Relaxed structures from a DFT study of Ba in place of Hf at the 180° domain wall on (010) in polar orthorhombic (Pca21) Hf0.5Zr0.5O2

They can include metastable forms and reference structures, such as a clean host or a free molecule. Learned potentials proposed many of the starting structures, and made any amorphous part.

The defect with the wall at one place (BaHf27O112Zr28, charge -2), relaxed in r2SCAN+rVV10:
168
Lattice="5.0629 5.2509 0 -5.0629 5.2509 0 0.001 0.0001 35.2089" pbc="T T T"
O -1.307 1.38 0.279
O -3.854 6.495 0.281
O 1.209 6.496 0.28
O -1.307 6.632 0.278
Hf -0.002 2.802 1.17
Zr -2.535 5.073 1.173
Zr 2.528 5.073 1.173
Hf -0.002 8.053 1.171
O 1.886 3.266 2.14
O 1.886 8.517 2.141
O -0.636 4.556 2.169
O -0.637 9.807 2.169
O -0.61 1.934 2.915
O -3.155 5.89 2.939
O 1.907 5.891 2.938
O -0.611 7.185 2.915
Hf 0.034 0.169 3.87
Hf 0.034 5.42 3.87
Zr -2.498 7.699 3.862
Zr 2.565 7.699 3.862
O -1.225 3.856 4.826
O -3.772 4.005 4.823
O 1.291 4.005 4.823
O -1.225 9.107 4.826
O -1.221 6.481 5.249
O 3.842 6.481 5.249
O 1.296 1.38 5.252
O 1.296 6.631 5.251
Hf 0.038 2.793 6.189
Zr -2.494 5.072 6.195
Zr 2.569 5.072 6.195
Hf 0.038 8.044 6.189
O -3.147 3.263 7.135
O 1.916 3.263 7.135
O -0.602 4.556 7.159
O -0.602 9.807 7.159
O -0.615 1.929 7.907
O -3.156 5.886 7.934
O 1.906 5.886 7.934
O -0.615 7.18 7.907
Hf 0.022 0.171 8.889
Hf 0.022 5.421 8.889
Zr -2.512 7.693 8.884
Zr 2.552 7.693 8.884
O 1.238 3.867 9.793
O -1.277 3.996 9.797
O 3.786 3.996 9.796
O 1.238 9.117 9.793
O 1.271 1.364 10.248
O -1.244 6.497 10.249
O 3.819 6.498 10.249
O 1.272 6.615 10.247
Hf -0.021 2.796 11.192
Zr -2.551 5.065 11.198
Zr 2.513 5.064 11.198
Hf -0.021 8.046 11.191
O -1.906 3.255 12.111
O 0.619 4.555 12.139
O -1.907 8.505 12.108
O 0.615 9.808 12.136
O 0.618 1.921 12.886
O -1.897 5.892 12.907
O 3.17 5.892 12.907
O 0.622 7.17 12.882
Hf -0.02 0.159 13.891
Hf -0.021 5.41 13.892
Zr -2.552 7.698 13.887
Zr 2.513 7.692 13.887
O 1.227 3.846 14.808
O -1.289 4.005 14.8
O 3.771 4.005 14.79
O 1.229 9.093 14.791
O -1.263 1.372 15.228
O -3.808 6.478 15.215
O 1.257 6.466 15.212
O -1.264 6.627 15.218
Hf -0.013 2.782 16.215
Zr -2.556 5.067 16.227
Zr 2.524 5.067 16.231
Hf -0.014 8.04 16.211
O -1.873 3.263 17.118
O -1.875 8.507 17.115
O 0.612 9.82 17.112
O 0.663 4.526 17.172
O 0.7 7.123 17.837
O 0.662 1.901 17.88
O -1.823 5.907 17.889
O 3.228 5.876 17.923
Hf 0.043 0.133 18.946
Hf 0.025 5.428 18.904
Zr -2.517 7.703 18.908
Zr 2.584 7.676 18.903
O 1.318 9.098 19.592
O 1.288 3.886 19.835
O -1.221 3.973 19.787
O 3.821 3.964 19.819
O -3.742 6.515 20.206
O 1.279 6.535 20.239
O -1.231 6.625 20.22
O -1.225 1.325 20.324
Hf 0.014 2.817 21.23
Zr -2.435 5.052 21.229
Hf 0.013 8.05 21.216
Zr 2.475 5.078 21.273
O -4.266 4.536 21.78
O 0.475 4.704 22.07
O -1.84 3.244 22.219
O -1.762 8.663 22.256
O 0.852 2.193 22.857
O -1.907 5.916 22.994
O 2.654 5.924 23.048
O 0.481 7.377 23.078
Ba -0.012 0.06 23.833
Hf 0.017 5.45 23.945
Zr -2.51 7.716 24.014
Zr 2.482 7.719 24.034
O 1.212 3.93 24.913
O -1.258 4.035 24.941
O 3.664 3.846 25.169
O 1.347 8.96 25.219
O 1.194 6.457 25.397
O -1.24 6.559 25.378
O -1.391 1.482 25.499
O 1.354 1.427 25.557
Hf -0.012 2.818 26.307
Zr -2.545 5.095 26.343
Zr 2.492 5.096 26.341
Hf -0.05 7.995 26.383
O -1.809 3.364 27.416
O 0.679 4.542 27.377
O 0.645 9.811 27.398
O -1.832 8.578 27.477
O 0.589 1.953 28.132
O -1.87 5.934 28.114
O 3.153 5.923 28.134
O 0.656 7.165 28.11
Hf -0.069 0.178 29.031
Hf -0.049 5.417 29.041
Zr 2.501 7.724 29.027
Zr -2.606 7.709 29.051
O 1.212 3.868 30.062
O -1.295 4.034 30.071
O 3.765 4.036 30.085
O 1.22 9.106 30.054
O 1.173 1.221 30.483
O -1.341 1.413 30.477
O 1.178 6.479 30.471
O -1.333 6.649 30.467
Hf -0.059 2.797 31.381
Zr -2.594 5.087 31.381
Zr 2.472 5.095 31.382
Hf -0.057 8.049 31.37
O -1.924 3.282 32.377
O 3.135 3.279 32.376
O 0.595 4.55 32.402
O 0.598 9.797 32.403
O 0.585 1.941 33.143
O 0.588 7.191 33.139
O -1.935 5.889 33.169
O 3.131 5.89 33.171
Hf -0.049 0.178 34.078
Hf -0.051 5.432 34.077
Zr -2.58 7.7 34.068
Zr 2.482 7.699 34.069
O -1.272 3.882 35.033
O -3.82 3.994 35.037
O 1.243 3.995 35.036
O -1.272 9.133 35.032

The defect with the wall at one place (BaHf27O112Zr28, charge -2), relaxed in r2SCAN+rVV10:
168
Lattice="5.0629 5.2509 0 -5.0629 5.2509 0 0.001 0.0001 35.2089" pbc="T T T"
O -1.21 1.364 0.198
O -3.757 6.498 0.199
O 1.306 6.497 0.199
O -1.21 6.614 0.197
Hf 0.083 2.795 1.141
Zr -2.451 5.064 1.148
Zr 2.613 5.064 1.148
Hf 0.083 8.045 1.141
O -3.095 3.253 2.058
O 1.967 3.254 2.061
O -0.558 4.555 2.089
O -0.554 9.808 2.086
O -0.557 1.921 2.836
O -0.561 7.169 2.832
O -3.109 5.891 2.857
O 1.959 5.892 2.857
Hf 0.081 0.159 3.841
Hf 0.083 5.41 3.842
Zr -2.452 7.692 3.836
Zr 2.613 7.697 3.837
O -3.71 4.005 4.74
O 1.35 4.004 4.75
O -1.168 9.093 4.74
O -1.166 3.846 4.758
O -1.195 6.465 5.162
O 3.869 6.477 5.165
O -3.738 6.623 5.177
O 1.325 6.626 5.167
Hf 0.074 2.781 6.165
Zr -2.463 5.067 6.18
Zr 2.617 5.066 6.176
Hf 0.075 8.039 6.16
O -3.126 3.255 7.064
O 1.935 3.261 7.067
O -0.602 4.525 7.122
O -0.55 9.818 7.062
O -0.601 1.9 7.829
O 1.885 5.905 7.838
O -0.638 7.122 7.786
O -3.167 5.875 7.873
Hf 0.019 0.131 8.895
Hf 0.036 5.426 8.854
Zr -2.522 7.675 8.852
Zr 2.579 7.702 8.857
O -1.256 9.096 9.542
O 1.283 3.973 9.737
O -1.227 3.884 9.785
O -3.759 3.963 9.768
O -1.218 6.533 10.188
O 3.803 6.513 10.155
O 1.292 6.624 10.17
O -3.777 6.574 10.273
Hf 0.047 2.816 11.179
Zr -2.414 5.076 11.221
Zr 2.498 5.051 11.178
Hf 0.049 8.048 11.166
O 4.329 4.536 11.729
O -0.414 4.702 12.02
O 1.902 3.243 12.168
O -3.238 3.41 12.205
O -0.791 2.191 12.806
O 1.969 5.915 12.943
O -2.593 5.923 12.998
O -0.419 7.376 13.027
Ba -4.989 5.309 13.783
Hf 0.044 5.448 13.893
Zr -2.42 7.717 13.982
Zr 2.572 7.714 13.963
O -1.149 3.929 14.862
O 1.32 4.034 14.89
O -3.601 3.844 15.118
O -1.285 8.958 15.169
O -1.132 6.455 15.346
O 1.302 6.557 15.327
O -3.61 6.731 15.448
O -1.292 1.426 15.507
Hf 0.075 2.817 16.256
Zr -2.43 5.095 16.291
Zr 2.607 5.093 16.292
Hf 0.112 7.993 16.332
O -0.616 4.541 17.326
O -0.583 9.81 17.348
O -3.168 3.325 17.427
O 1.87 3.363 17.366
O -0.526 1.952 18.081
O -3.09 5.921 18.083
O 1.933 5.933 18.064
O -0.593 7.164 18.06
Hf 0.132 0.177 18.98
Hf 0.113 5.416 18.99
Zr -2.439 7.723 18.977
Zr 2.669 7.708 19
O -1.149 3.866 20.012
O -3.702 4.035 20.035
O 1.358 4.032 20.02
O -1.157 9.105 20.004
O -1.11 1.22 20.432
O -1.115 6.478 20.421
O 1.396 6.648 20.417
O -3.659 6.663 20.427
Hf 0.122 2.796 21.33
Zr -2.408 5.094 21.331
Zr 2.657 5.086 21.33
Hf 0.12 8.048 21.319
O -3.071 3.278 22.325
O 1.987 3.281 22.326
O -0.531 4.549 22.352
O -0.534 9.796 22.352
O -0.522 1.94 23.093
O -3.067 5.889 23.12
O 1.999 5.888 23.119
O -0.525 7.19 23.088
Hf 0.113 0.177 24.027
Hf 0.114 5.431 24.026
Zr -2.419 7.698 24.018
Zr 2.643 7.699 24.017
O -3.728 3.882 24.982
O 1.336 3.881 24.982
O -1.179 3.994 24.985
O -1.179 9.244 24.986
O -1.146 1.243 25.439
O -1.146 6.496 25.438
O -3.693 6.63 25.437
O 1.369 6.631 25.436
Hf 0.064 2.801 26.329
Zr -2.465 5.073 26.331
Zr 2.597 5.073 26.332
Hf 0.065 8.052 26.33
O -1.823 3.265 27.299
O -4.364 4.556 27.327
O 0.699 4.556 27.327
O -1.823 8.517 27.299
O 0.673 1.934 28.074
O -1.845 5.89 28.097
O 3.218 5.89 28.098
O 0.673 7.184 28.074
Hf 0.028 0.169 29.029
Hf 0.029 5.419 29.029
Zr -2.503 7.698 29.02
Zr 2.561 7.698 29.02
O 1.288 3.856 29.984
O -1.228 4.005 29.981
O 3.835 4.005 29.981
O 1.288 9.107 29.984
O -1.233 1.38 30.41
O -3.779 6.481 30.407
O 1.284 6.481 30.407
O -1.233 6.63 30.41
Hf 0.025 2.793 31.348
Hf 0.025 8.044 31.348
Zr -2.506 5.071 31.353
Zr 2.557 5.072 31.354
O -1.854 3.263 32.293
O 0.665 4.556 32.317
O -1.854 8.513 32.293
O 0.665 9.807 32.317
O 0.677 1.929 33.065
O -1.844 5.886 33.092
O 3.219 5.886 33.093
O 0.677 7.18 33.065
Hf 0.041 0.171 34.047
Hf 0.041 5.421 34.047
Zr -2.489 7.692 34.042
Zr 2.574 7.693 34.042
O -1.176 3.867 34.952
O -3.724 3.996 34.954
O 1.339 3.995 34.955
O -1.176 9.117 34.952

The defect with the wall at one place (BaHf27O112Zr28, charge -2), relaxed in r2SCAN+rVV10:
168
Lattice="5.0629 5.2509 0 -5.0629 5.2509 0 0.001 0.0001 35.2089" pbc="T T T"
O -1.282 1.371 0.241
O -3.83 6.494 0.243
O 1.233 6.494 0.243
O -1.282 6.622 0.241
Hf 0.019 2.797 1.158
Zr -2.515 5.066 1.162
Zr 2.548 5.066 1.162
Hf 0.019 8.049 1.158
O 1.909 3.257 2.102
O -0.613 4.556 2.129
O 1.909 8.508 2.102
O -0.613 9.807 2.13
O -0.599 1.925 2.877
O -3.144 5.889 2.9
O 1.919 5.889 2.901
O -0.599 7.175 2.877
Hf 0.047 0.163 3.857
Hf 0.047 5.414 3.857
Zr -2.485 7.695 3.851
Zr 2.578 7.696 3.851
O -1.204 3.85 4.787
O -3.751 4.002 4.783
O 1.312 4.002 4.784
O -1.204 9.1 4.787
O 1.302 1.374 5.213
O -1.215 6.478 5.21
O 3.849 6.479 5.211
O 1.302 6.624 5.212
Hf 0.053 2.79 6.177
Zr -2.479 5.065 6.185
Zr 2.584 5.065 6.183
Hf 0.054 8.04 6.177
O -3.128 3.253 7.094
O 1.931 3.255 7.098
O -0.586 4.555 7.121
O -0.584 9.808 7.119
O -0.608 1.92 7.872
O -3.152 5.885 7.897
O 1.911 5.885 7.894
O -0.61 7.171 7.868
Hf 0.029 0.165 8.877
Hf 0.029 5.417 8.877
Zr -2.504 7.692 8.874
Zr 2.56 7.688 8.872
O 3.787 3.996 9.749
O 1.244 9.108 9.745
O 1.243 3.864 9.762
O -1.272 3.995 9.759
O 1.276 1.361 10.211
O -1.242 6.494 10.212
O 3.823 6.496 10.22
O 1.277 6.605 10.208
Hf -0.012 2.791 11.179
Zr -2.551 5.059 11.189
Zr 2.528 5.059 11.193
Hf -0.012 8.048 11.174
O -1.906 3.242 12.058
O 0.633 4.544 12.115
O -1.907 8.486 12.056
O 0.584 9.837 12.057
O 0.653 7.14 12.825
O 0.616 1.92 12.868
O -1.863 5.889 12.873
O 3.185 5.858 12.908
Hf 0.03 0.135 13.91
Hf 0.013 5.429 13.869
Zr -2.529 7.698 13.872
Zr 2.572 7.673 13.867
O 1.314 9.107 14.543
O -1.229 3.965 14.746
O 1.281 3.891 14.792
O 3.814 3.955 14.775
O -3.75 6.518 15.173
O 1.272 6.539 15.206
O -1.24 6.619 15.187
O -1.233 1.318 15.291
Hf 0.009 2.815 16.19
Zr -2.443 5.048 16.188
Zr 2.468 5.076 16.232
Hf 0.004 8.046 16.177
O -4.278 4.535 16.734
O 0.466 4.703 17.028
O -1.849 3.241 17.178
O -1.771 8.66 17.214
O 0.844 2.194 17.82
O -1.916 5.913 17.955
O 2.644 5.919 18.011
O 0.472 7.378 18.041
Ba -0.015 0.056 18.792
Hf 0.014 5.448 18.904
Zr -2.514 7.713 18.975
Zr 2.479 7.716 18.994
O 1.209 3.929 19.874
O -1.26 4.033 19.901
O 3.661 3.843 20.13
O 1.345 8.958 20.18
O -1.242 6.557 20.337
O 1.192 6.454 20.358
O 1.352 1.424 20.516
O -1.392 1.48 20.458
Hf -0.012 2.816 21.266
Zr -2.545 5.093 21.303
Zr 2.492 5.095 21.301
Hf -0.05 7.992 21.343
O 0.684 4.537 22.34
O -1.803 3.365 22.378
O -1.825 8.58 22.442
O 0.653 9.806 22.362
O 0.593 1.95 23.09
O -1.865 5.934 23.071
O 3.157 5.922 23.092
O 0.661 7.161 23.068
Hf -0.068 0.176 23.99
Hf -0.048 5.415 24.001
Zr -2.605 7.708 24.009
Zr 2.503 7.724 23.987
O 1.216 3.86 25.03
O -1.291 4.038 25.038
O 1.224 9.099 25.022
O 3.769 4.04 25.054
O -1.339 1.42 25.434
O -3.888 6.461 25.438
O 1.18 6.468 25.428
O -1.332 6.656 25.424
Hf -0.051 2.791 26.345
Zr -2.586 5.089 26.345
Zr 2.479 5.098 26.346
Hf -0.049 8.043 26.334
O -1.883 3.299 27.364
O 3.176 3.296 27.364
O 0.637 4.527 27.391
O 0.64 9.774 27.391
O 0.613 1.918 28.084
O -1.905 5.908 28.108
O 3.161 5.909 28.11
O 0.616 7.169 28.08
Hf -0.057 0.167 29.041
Hf -0.059 5.42 29.04
Zr -2.59 7.706 29.029
Zr 2.472 7.706 29.03
O 1.21 3.852 30.033
O -1.307 4.016 30.029
O 3.757 4.016 30.03
O 1.21 9.102 30.033
O -1.328 1.392 30.445
O -3.875 6.474 30.442
O 1.188 6.475 30.441
O -1.327 6.643 30.444
Hf -0.057 2.791 31.367
Zr -2.588 5.079 31.371
Zr 2.474 5.079 31.371
Hf -0.057 8.042 31.368
O -1.924 3.272 32.34
O 3.139 3.272 32.34
O 0.594 4.55 32.364
O 0.594 9.801 32.364
O 0.602 1.934 33.106
O -1.919 5.886 33.134
O 3.143 5.886 33.134
O 0.602 7.184 33.106
Hf -0.032 0.174 34.067
Hf -0.032 5.425 34.067
Zr -2.562 7.693 34.059
Zr 2.502 7.693 34.059
O -1.249 3.872 34.995
O -3.797 3.994 34.998
O 1.266 3.994 34.998
O -1.249 9.123 34.995

The defect with the wall at one place (BaHf27O112Zr28, charge -2), relaxed in r2SCAN+rVV10:
168
Lattice="5.0629 5.2509 0 -5.0629 5.2509 0 0.001 0.0001 35.2089" pbc="T T T"
O -1.274 1.37 0.24
O -3.821 6.494 0.242
O 1.242 6.494 0.242
O -1.274 6.621 0.24
Hf 0.028 2.797 1.158
Zr -2.505 5.065 1.162
Zr 2.557 5.065 1.162
Hf 0.028 8.048 1.158
O 1.917 3.257 2.103
O -0.605 4.553 2.131
O 1.917 8.508 2.103
O -0.606 9.804 2.132
O -0.589 1.921 2.874
O -3.133 5.89 2.898
O 1.929 5.89 2.898
O -0.588 7.172 2.875
Hf 0.063 0.16 3.857
Hf 0.063 5.411 3.857
Zr -2.469 7.696 3.85
Zr 2.594 7.696 3.85
O -1.186 3.842 4.792
O -3.733 4.006 4.792
O 1.33 4.006 4.791
O -1.186 9.093 4.795
O 1.318 1.38 5.208
O -1.198 6.47 5.206
O 3.864 6.469 5.206
O 1.318 6.63 5.209
Hf 0.067 2.784 6.182
Zr -2.463 5.067 6.189
Zr 2.598 5.067 6.189
Hf 0.068 8.033 6.183
O -3.139 3.268 7.122
O 1.921 3.27 7.124
O -0.596 4.537 7.144
O -0.6 9.784 7.149
O -0.615 1.897 7.851
O -3.157 5.909 7.874
O 1.91 5.906 7.877
O -0.61 7.147 7.853
Hf 0.064 0.157 8.877
Hf 0.067 5.4 8.883
Zr -2.465 7.695 8.878
Zr 2.595 7.697 8.88
O -1.167 3.836 9.786
O -3.726 4.01 9.774
O 1.345 4.003 9.794
O -1.173 9.089 9.804
O 1.314 1.375 10.207
O -1.198 6.47 10.206
O 3.864 6.469 10.212
O 1.316 6.611 10.207
Hf 0.067 2.776 11.212
Zr -2.455 5.058 11.212
Zr 2.616 5.055 11.214
Hf 0.089 8.041 11.207
O -3.051 3.204 12.026
O 1.936 3.254 12.101
O -0.565 4.544 12.136
O -0.563 9.796 12.152
O -0.579 1.889 12.898
O -3.135 5.884 12.886
O 1.908 5.868 12.911
O -0.604 7.15 12.86
Hf 0.03 5.422 13.9
Zr -2.497 7.703 13.881
Zr 2.589 7.656 13.865
Hf 0.067 0.135 13.968
O 1.274 9.043 14.528
O 1.259 3.893 14.797
O -1.261 3.982 14.763
O 3.783 3.965 14.782
O 1.302 1.41 15.188
O -1.242 6.517 15.217
O 1.273 6.626 15.238
O 3.821 6.484 15.318
Hf -0.017 2.822 16.195
Zr -2.465 5.047 16.21
Zr 2.442 5.074 16.241
Hf -0.016 8.055 16.165
O -4.369 4.617 16.64
O 0.423 4.717 17.024
O -1.916 3.241 17.17
O 3.247 3.397 17.209
O 0.782 2.218 17.854
O -1.959 5.906 17.974
O 2.602 5.904 18.037
O 0.448 7.414 18.043
Ba -0.021 0.039 18.782
Hf 0.004 5.462 18.907
Zr -2.543 7.72 18.979
Zr 2.469 7.71 19.006
O 1.197 3.941 19.882
O -1.267 4.034 19.896
O 3.649 3.843 20.129
O 1.338 8.961 20.184
O -1.253 6.561 20.337
O 1.181 6.464 20.364
O 1.339 1.424 20.518
O -1.395 1.473 20.459
Hf -0.023 2.818 21.267
Zr -2.553 5.097 21.303
Zr 2.485 5.097 21.303
Hf -0.061 7.996 21.347
O 0.675 4.539 22.343
O -1.813 3.365 22.375
O -1.835 8.583 22.442
O 0.643 9.809 22.363
O 0.586 1.953 23.091
O -1.873 5.936 23.072
O 3.149 5.924 23.095
O 0.652 7.166 23.07
Hf -0.073 0.179 23.992
Hf -0.053 5.418 24.003
Zr -2.611 7.709 24.012
Zr 2.497 7.726 23.988
O 1.212 3.863 25.031
O -1.295 4.039 25.038
O 1.22 9.102 25.022
O 3.765 4.042 25.054
O 1.171 1.213 25.439
O -1.343 1.423 25.435
O 1.176 6.471 25.428
O -1.336 6.658 25.425
Hf -0.054 2.793 26.346
Zr -2.59 5.091 26.346
Zr 2.476 5.1 26.347
Hf -0.052 8.045 26.335
O -1.886 3.301 27.364
O 3.173 3.298 27.364
O 0.635 4.529 27.391
O 0.638 9.776 27.391
O 0.613 1.92 28.084
O -1.905 5.909 28.108
O 3.161 5.91 28.11
O 0.616 7.171 28.08
Hf -0.056 0.168 29.041
Hf -0.058 5.422 29.04
Zr -2.588 7.707 29.03
Zr 2.473 7.706 29.031
O 1.212 3.853 30.032
O -1.304 4.016 30.029
O 3.759 4.016 30.029
O 1.212 9.103 30.033
O -1.325 1.393 30.444
O -3.872 6.475 30.442
O 1.191 6.476 30.441
O -1.325 6.644 30.444
Hf -0.053 2.792 31.367
Zr -2.585 5.08 31.371
Zr 2.477 5.08 31.371
Hf -0.054 8.043 31.368
O -1.92 3.273 32.34
O 3.143 3.273 32.339
O 0.599 4.55 32.364
O 0.599 9.801 32.364
O 0.609 1.934 33.106
O -1.912 5.886 33.133
O 3.15 5.886 33.133
O 0.609 7.184 33.106
Hf -0.025 0.174 34.067
Hf -0.025 5.425 34.067
Zr -2.554 7.693 34.06
Zr 2.509 7.693 34.06
O -1.24 3.871 34.995
O -3.788 3.994 34.998
O 1.275 3.993 34.998
O -1.24 9.122 34.995

The defect with the wall at one place (BaHf27O112Zr28, charge -2), relaxed in r2SCAN+rVV10:
168
Lattice="5.0629 5.2509 0 -5.0629 5.2509 0 0.001 0.0001 35.2089" pbc="T T T"
O -1.228 1.372 0.237
O -3.776 6.496 0.238
O 1.287 6.496 0.238
O -1.228 6.623 0.236
Hf 0.072 2.798 1.153
Zr -2.462 5.068 1.158
Zr 2.601 5.068 1.158
Hf 0.072 8.049 1.153
O -3.105 3.26 2.1
O 1.957 3.26 2.1
O -0.565 4.554 2.128
O -0.565 9.805 2.128
O -0.55 1.925 2.871
O -3.096 5.89 2.895
O 1.967 5.89 2.895
O -0.551 7.175 2.871
Zr -2.435 7.697 3.846
Zr 2.628 7.697 3.846
Hf 0.097 0.162 3.852
Hf 0.097 5.413 3.852
O -1.155 3.845 4.79
O -3.702 4.008 4.787
O 1.36 4.008 4.789
O -1.155 9.095 4.79
O -1.167 1.22 5.203
O -1.167 6.469 5.202
O -3.713 6.633 5.205
O 1.349 6.633 5.204
Hf 0.095 2.784 6.177
Zr -2.437 5.07 6.184
Zr 2.627 5.07 6.184
Hf 0.095 8.034 6.177
O -3.118 3.272 7.118
O 1.945 3.273 7.12
O -0.579 4.532 7.147
O -0.574 9.786 7.143
O -0.588 1.898 7.848
O -0.592 7.147 7.843
O -3.138 5.907 7.87
O 1.929 5.908 7.87
Hf 0.085 0.152 8.875
Hf 0.086 5.403 8.876
Zr -2.448 7.693 8.87
Zr 2.618 7.699 8.871
O -1.155 3.835 9.801
O -3.699 4.011 9.783
O 1.36 4.01 9.792
O -1.157 9.083 9.782
O -1.185 6.458 10.194
O 3.88 6.47 10.198
O -3.728 6.625 10.209
O 1.335 6.629 10.198
Hf 0.089 2.778 11.205
Zr -2.449 5.065 11.219
Zr 2.631 5.063 11.213
Hf 0.088 8.037 11.198
O -3.114 3.253 12.106
O 1.953 3.256 12.104
O -0.538 9.815 12.102
O -0.587 4.523 12.161
O -0.624 7.119 12.823
O -0.586 1.896 12.868
O -3.151 5.875 12.911
O 1.899 5.904 12.873
Hf 0.04 0.127 13.932
Hf 0.058 5.425 13.89
Zr -2.499 7.672 13.891
Zr 2.596 7.697 13.896
O -1.233 9.096 14.59
O -1.21 3.882 14.818
O -3.739 3.959 14.809
O 1.301 3.959 14.758
O -1.189 6.538 15.226
O 3.827 6.505 15.197
O 1.316 6.619 15.206
O -3.75 6.556 15.319
Hf 0.069 2.804 16.209
Zr 2.512 5.032 16.212
Hf 0.077 8.056 16.206
Zr -2.365 5.075 16.26
O 4.329 4.521 16.8
O -0.355 4.699 17.023
O 1.935 3.204 17.174
O -3.203 3.427 17.241
O -0.761 2.198 17.851
O 1.971 5.899 17.966
O -2.449 5.915 18.065
O -0.357 7.403 18.081
Ba -4.863 5.327 18.793
Hf 0.011 5.463 18.915
Zr 2.579 7.651 18.987
Zr -2.387 7.764 19.019
O 1.277 3.93 19.851
O -1.189 4.033 19.92
O -1.277 9.132 20.109
O 1.464 8.938 20.184
O 1.29 6.497 20.342
O -1.138 6.512 20.411
O -1.269 1.4 20.494
O -3.577 6.761 20.509
Hf 0.062 2.826 21.259
Zr -2.457 5.086 21.315
Zr 2.581 5.101 21.302
Hf 0.057 8 21.342
O -4.343 4.574 22.345
O 0.751 4.551 22.33
O -1.732 3.358 22.38
O -1.755 8.578 22.417
O 0.666 1.956 23.087
O -1.804 5.924 23.097
O 3.218 5.914 23.109
O 0.732 7.172 23.075
Hf 0.011 0.183 23.988
Hf 0.03 5.419 24.001
Zr -2.525 7.712 24
Zr 2.582 7.722 23.996
O 1.294 3.866 25.024
O -1.211 4.036 25.038
O 3.848 4.038 25.045
O 1.301 9.108 25.015
O -1.257 1.419 25.437
O -3.809 6.471 25.436
O 1.259 6.476 25.43
O -1.252 6.659 25.427
Hf 0.028 2.796 26.342
Zr -2.51 5.095 26.339
Zr 2.557 5.098 26.341
Hf 0.027 8.048 26.33
O -1.812 3.301 27.36
O -4.352 4.53 27.386
O 0.711 4.531 27.388
O -1.815 8.55 27.36
O 0.682 1.922 28.084
O -1.837 5.911 28.106
O 3.229 5.911 28.108
O 0.683 7.173 28.079
Hf 0.01 0.169 29.036
Hf 0.009 5.423 29.035
Zr -2.521 7.709 29.026
Zr 2.54 7.709 29.025
O 1.276 3.854 30.029
O -1.24 4.018 30.025
O 3.823 4.018 30.026
O 1.276 9.105 30.029
O -1.262 1.394 30.441
O -3.809 6.477 30.44
O 1.254 6.478 30.438
O -1.262 6.645 30.441
Hf 0.007 2.794 31.362
Zr -2.524 5.08 31.366
Zr 2.538 5.081 31.366
Hf 0.007 8.045 31.363
O -1.863 3.273 32.335
O -1.863 8.525 32.335
O 0.655 4.553 32.36
O 0.656 9.803 32.36
O 0.66 1.935 33.103
O -1.861 5.888 33.13
O 3.202 5.888 33.13
O 0.66 7.186 33.103
Hf 0.024 0.175 34.061
Hf 0.024 5.426 34.062
Zr -2.505 7.695 34.054
Zr 2.558 7.695 34.054
O -1.194 3.873 34.992
O -3.742 3.995 34.995
O 1.321 3.995 34.995
O -1.194 9.124 34.992
